Relaxed structures: Mg(OH)2 on WSTe

In the stack, the two sheets are strained by up to about 3% to share a cell.

The stack (H26Mg13O26S12Te12W12), relaxed in r2SCAN+rVV10:
101
Lattice="11.4263 0 0 -5.7132 9.8955 0 0 0 24.0918" pbc="T T F"
S 1.904 0 6.98
S 7.618 -0.001 6.979
S -0.951 1.65 6.979
S 4.76 1.649 6.979
S 1.904 3.299 6.98
S 7.618 3.299 6.979
S -0.951 4.948 6.979
S 4.76 4.949 6.979
S -3.809 6.598 6.98
S 1.904 6.597 6.98
S -0.952 8.245 6.98
S 4.761 8.247 6.98
W 0 0 8.475
W 2.856 1.649 8.475
W 8.571 1.65 8.473
W 0 3.3 8.475
W 5.712 3.299 8.473
W -2.856 4.949 8.474
W 2.855 4.948 8.475
W 0.001 6.597 8.475
W 5.713 6.598 8.475
W -2.856 8.246 8.475
W 2.857 8.245 8.475
W 0 9.894 8.473
Te 1.905 -0.001 10.397
Te 7.62 0.001 10.39
Te 4.761 1.647 10.389
Te -0.951 1.651 10.393
Te 1.903 3.297 10.395
Te 7.617 3.3 10.387
Te -0.953 4.95 10.395
Te 4.759 4.947 10.392
Te -3.81 6.598 10.394
Te 1.905 6.597 10.397
Te -0.951 8.246 10.394
Te 4.762 8.247 10.396
H 9.979 0.679 13.11
H 1.627 1.438 13.109
H 4.704 2.199 13.115
H 7.781 2.963 13.117
H -0.571 3.724 13.11
H 2.506 4.482 13.11
H 5.584 5.243 13.113
H -2.767 6.007 13.111
H 0.312 6.767 13.108
H 3.388 7.526 13.109
H 6.463 8.289 13.108
H -1.887 9.051 13.11
H 1.191 9.812 13.112
O 9.973 0.677 14.071
O 1.627 1.437 14.07
O 4.706 2.2 14.076
O 7.779 2.96 14.078
O -0.569 3.724 14.071
O 2.512 4.487 14.071
O 5.591 5.246 14.074
O -2.763 6.004 14.072
O 0.313 6.77 14.069
O 3.387 7.529 14.07
O 6.46 8.289 14.069
O -1.893 9.047 14.071
O 1.183 9.81 14.073
Mg 0.3 0.17 15.102
Mg 3.382 0.921 15.104
Mg 6.465 1.687 15.098
Mg 9.531 2.463 15.103
Mg 1.188 3.213 15.101
Mg 4.274 3.968 15.102
Mg 7.342 4.744 15.108
Mg -1.003 5.509 15.102
Mg 2.08 6.261 15.103
Mg 5.15 7.019 15.104
Mg -3.216 7.771 15.101
Mg -0.133 8.545 15.094
Mg 2.943 9.304 15.095
O 5.143 0.424 16.122
O 8.22 1.185 16.122
O -0.132 1.947 16.122
O 2.948 2.704 16.123
O 6.027 3.468 16.124
O -2.328 4.236 16.123
O 0.752 4.994 16.121
O 3.83 5.75 16.123
O 6.902 6.513 16.125
O -1.448 7.278 16.122
O 1.629 8.035 16.12
O 4.704 8.795 16.121
O -3.65 9.554 16.122
H 5.145 0.424 17.083
H 8.22 1.184 17.082
H -0.129 1.946 17.083
H 2.947 2.707 17.083
H 6.023 3.468 17.084
H -2.326 4.23 17.084
H 0.75 4.991 17.082
H 3.826 5.752 17.083
H 6.902 6.514 17.085
H -1.447 7.275 17.082
H 1.628 8.036 17.081
H 4.704 8.798 17.082
H -3.646 9.558 17.083
